Relaxed surfaces of Sr4P2O (I4/mmm)

Miller indices refer to the conventional cell with roughly a = 4.8 Å, c = 16.0 Å. A slab's termination, or an adsorbate's site, needn't be the most stable one. Unless it was free, the lattice is the bulk crystal's, which may come from another functional.

A (110) slab (4 O, 8 P and 16 Sr atoms), relaxed in r2SCAN+rVV10 with the first 12 atoms held:
28
Lattice="6.7672 0 0 -3.3836 7.9693 0 0 0 28.9345" pbc="T T F"
O 3.384 0 12.775
P 0 2.157 12.775
Sr 3.384 2.785 12.775
Sr 0 5.185 12.775
P 3.384 5.813 12.775
Sr 1.692 0 14.467
Sr 5.075 0 14.467
O 0 0 16.159
P 3.384 2.157 16.159
Sr 0 2.785 16.159
Sr 3.384 5.185 16.159
P 0 5.813 16.159
Sr 4.611 0 7.991
O 6.582 0 9.266
P 3.54 2.243 9.6
Sr 0.025 2.728 9.638
Sr 3.408 5.241 9.638
P 0.156 5.726 9.6
Sr 1.82 0 10.808
Sr 5.203 0 11.242
Sr 1.819 0 17.692
Sr 5.204 0 18.127
P 0.156 2.243 19.335
Sr 3.408 2.728 19.297
Sr 0.025 5.241 19.297
P 3.54 5.726 19.335
O 3.198 0 19.668
Sr 1.227 0 20.943

A (110) slab (4 O, 8 P and 16 Sr atoms), relaxed in r2SCAN+rVV10 with the first 14 atoms held:
28
Lattice="6.7672 0 0 -3.3836 7.9693 0 0 0 27.2427" pbc="T T F"
Sr 1.692 0 11.084
Sr 5.075 0 11.084
O 3.384 0 12.775
P 0 2.157 12.775
Sr 3.384 2.785 12.775
Sr 0 5.185 12.775
P 3.384 5.813 12.775
Sr 1.692 0 14.467
Sr 5.075 0 14.467
O 0 0 16.159
P 3.384 2.157 16.159
Sr 0 2.785 16.159
Sr 3.384 5.185 16.159
P 0 5.813 16.159
Sr 1.753 0 7.652
Sr 5.014 0 7.652
O 0 0 9.176
P 3.384 2.089 9.388
P 0 5.88 9.388
Sr 0 2.866 9.643
Sr 3.384 5.103 9.643
Sr 1.604 0 18.026
Sr 5.163 0 18.026
P 0 2.417 19.192
P 3.384 5.552 19.192
O 3.384 0 19.481
Sr 3.384 2.509 19.578
Sr 0 5.46 19.578

A (101) slab (6 O, 12 P and 24 Sr atoms), relaxed in r2SCAN+rVV10:
42
Lattice="4.7852 0 0 0 16.6415 0 0 0 29.1492" pbc="T T F"
Sr 2.393 16.322 7.707
O 0 0.269 7.807
Sr 0 2.395 8.975
Sr 2.393 11.001 9.15
Sr 2.393 7.153 9.64
P 2.393 13.797 9.64
P 0 5.27 9.716
Sr 0 15.645 9.927
P 0 9.726 10.535
P 2.393 1.239 10.6
Sr 2.393 4.175 11.557
Sr 0 12.605 11.768
Sr 0 6.98 12.149
O 2.393 6.997 12.118
O 0 15.198 12.356
Sr 2.393 15.271 12.353
Sr 2.393 9.53 13.027
Sr 0 1.223 13.105
P 0 4.149 13.993
P 2.393 12.47 14.052
Sr 2.393 6.224 14.447
Sr 0 14.61 14.702
P 0 8.365 15.097
P 2.393 0.043 15.156
Sr 2.393 2.97 16.045
Sr 0 11.305 16.122
Sr 0 5.563 16.796
O 2.393 5.636 16.793
O 0 13.838 17.031
Sr 2.393 13.854 17
Sr 2.393 8.229 17.382
Sr 0 0.017 17.593
P 0 2.954 18.55
P 2.393 11.109 18.614
Sr 2.393 5.189 19.222
P 2.393 15.565 19.433
P 0 7.038 19.51
Sr 0 13.682 19.509
Sr 0 9.834 20
Sr 2.393 1.797 20.174
O 2.393 3.924 21.342
Sr 0 4.513 21.443

A (001) slab (2 O, 4 P and 8 Sr atoms), relaxed in r2SCAN+rVV10:
14
Lattice="4.7852 0 0 0 4.7852 0 0 0 28.9388" pbc="T T F"
Sr 0 0 7.753
P 2.393 2.393 8.311
O 0 0 10.298
Sr 2.393 0 10.438
Sr 0 2.393 10.438
P 2.393 2.393 12.646
Sr 0 0 13.283
Sr 2.393 2.393 15.656
P 0 0 16.293
Sr 2.393 0 18.501
Sr 0 2.393 18.501
O 2.393 2.393 18.641
P 0 0 20.628
Sr 2.393 2.393 21.186

A (103) slab (8 O, 16 P and 32 Sr atoms), relaxed in r2SCAN+rVV10 with the first 22 atoms held:
56
Lattice="9.5703 0 0 -2.3926 10.7252 0 0 0 29.6224" pbc="T T F"
P 2.393 0.001 12.699
P 7.178 0.001 12.699
Sr 0 7.523 13.033
O 2.393 7.523 13.033
Sr 4.785 7.523 13.033
O 7.178 7.523 13.033
P 0 4.319 13.368
P 4.785 4.319 13.368
Sr 2.393 2.251 14.725
Sr 7.178 2.251 14.725
Sr 2.393 5.922 14.811
Sr 7.178 5.922 14.811
Sr 2.393 9.592 14.897
Sr 7.178 9.592 14.897
P 0 7.524 16.255
P 4.785 7.524 16.255
Sr 0 4.32 16.589
O 2.393 4.32 16.589
Sr 4.785 4.32 16.589
O 7.178 4.32 16.589
P 0 1.117 16.923
P 4.785 1.117 16.923
Sr 0.058 1.779 7.8
Sr 0.042 5.25 8.327
Sr 4.802 4.623 8.395
P 7.407 3.232 9.022
P 2.228 3.209 9.09
Sr 7.033 0.11 9.389
O -0.008 0.243 9.468
Sr 0.125 10.678 9.487
O 4.791 0.177 9.816
P 4.801 7.13 9.957
P -0.015 7.451 10.017
Sr 2.472 8.847 11.009
Sr 7.106 8.954 10.965
Sr 7.181 5.364 11.335
Sr 2.414 5.319 11.361
Sr 0.014 1.888 11.455
Sr 4.751 1.79 11.56
Sr 4.82 10.053 18.062
Sr -0.014 9.955 18.168
Sr 2.39 6.479 18.288
Sr 7.156 6.524 18.261
Sr 7.098 2.996 18.613
Sr 2.464 2.89 18.657
P 0.015 4.392 19.605
P 4.769 4.713 19.665
O 7.172 0.941 19.806
Sr -0.125 1.165 20.135
O 2.401 0.875 20.154
Sr 4.929 1.008 20.234
P 7.342 8.634 20.533
P 2.163 8.611 20.6
Sr 4.768 7.22 21.227
Sr -0.042 6.594 21.295
Sr -0.058 10.064 21.823
